Relaxed structures: KNaPo

Superlattices of KNaPo and KNaTe were built with (001) interfaces. Each has n planes of Po and then n of Te, and n was varied. Indices refer to the conventional cell of the ordered crystal (P4/nmm). Each stands free: its atoms and lattice relaxed, so the two kinds of layer share one in-plane lattice. The two pure crystals are given unstrained, in the same structure.

KNaPo (P4/nmm), relaxed in PBEsol+D3 (SIESTA):
{"group": "P4/nmm", "origin": 2, "cell": {"a": 5.029, "c": 8.421}, "sites": [["K", "2c", 0.25, 0.25, 0.6512], ["Na", "2a", 0.25, 0.75, 0], ["Po", "2c", 0.25, 0.25, 0.2299]]}

K2Na2PoTe (P4mm), 1 + 1 superlattice, relaxed in PBEsol (VASP):
{"group": "P4mm", "cell": {"a": 5.03, "c": 8.367}, "sites": [["K", "1a", 0, 0, 0.6535], ["K", "1b", 0.5, 0.5, 0.3532], ["Na", "2c", 0, 0.5, 0.9955], ["Po", "1a", 0, 0, 0.229], ["Te", "1b", 0.5, 0.5, 0.7732]]}

K2Na2PoTe (P4mm), 1 + 1 superlattice, relaxed in r2SCAN (VASP):
{"group": "P4mm", "cell": {"a": 5.092, "c": 8.365}, "sites": [["K", "1a", 0, 0, 0.6547], ["K", "1b", 0.5, 0.5, 0.3523], ["Na", "2c", 0, 0.5, 0.9956], ["Po", "1a", 0, 0, 0.2256], ["Te", "1b", 0.5, 0.5, 0.7761]]}

K2Na2PoTe (P4mm), 1 + 1 superlattice, relaxed in r2SCAN-L (VASP):
{"group": "P4mm", "cell": {"a": 5.048, "c": 8.277}, "sites": [["K", "1a", 0, 0, 0.6558], ["K", "1b", 0.5, 0.5, 0.3522], ["Na", "2c", 0, 0.5, 0.9949], ["Po", "1a", 0, 0, 0.2272], ["Te", "1b", 0.5, 0.5, 0.775]]}

K2Na2PoTe (P4mm), 1 + 1 superlattice, relaxed in PBEsol+D3 (SIESTA):
{"group": "P4mm", "cell": {"a": 4.98, "c": 8.319}, "sites": [["K", "1a", 0, 0, 0.6546], ["K", "1b", 0.5, 0.5, 0.3538], ["Na", "2c", 0, 0.5, 0.9951], ["Po", "1a", 0, 0, 0.2295], ["Te", "1b", 0.5, 0.5, 0.7719]]}

K2Na2PoTe (P4/nmm), 2 + 2 superlattice, relaxed in PBEsol (VASP):
{"group": "P4/nmm", "origin": 2, "cell": {"a": 5.034, "c": 16.714}, "sites": [["K", "2c", 0.25, 0.25, 0.3303], ["K", "2c", 0.25, 0.25, 0.8202], ["Na", "2a", 0.25, 0.75, 0], ["Na", "2b", 0.25, 0.75, 0.5], ["Po", "2c", 0.25, 0.25, 0.1175], ["Te", "2c", 0.25, 0.25, 0.6105]]}

K2Na2PoTe (P4/nmm), 2 + 2 superlattice, relaxed in r2SCAN (VASP):
{"group": "P4/nmm", "origin": 2, "cell": {"a": 5.094, "c": 16.715}, "sites": [["K", "2c", 0.25, 0.25, 0.3309], ["K", "2c", 0.25, 0.25, 0.8206], ["Na", "2a", 0.25, 0.75, 0], ["Na", "2b", 0.25, 0.75, 0.5], ["Po", "2c", 0.25, 0.25, 0.1159], ["Te", "2c", 0.25, 0.25, 0.6088]]}

KNaTe (P4/nmm), relaxed in HSE06 (VASP):
{"group": "P4/nmm", "origin": 2, "cell": {"a": 5.039, "c": 8.3}, "sites": [["K", "2c", 0.25, 0.25, 0.6504], ["Na", "2a", 0.25, 0.75, 0], ["Te", "2c", 0.25, 0.25, 0.2242]]}

KNaTe (P4/nmm), relaxed in r2SCAN (VASP):
{"group": "P4/nmm", "origin": 2, "cell": {"a": 5.027, "c": 8.287}, "sites": [["K", "2c", 0.25, 0.25, 0.6505], ["Na", "2a", 0.25, 0.75, 0], ["Te", "2c", 0.25, 0.25, 0.224]]}
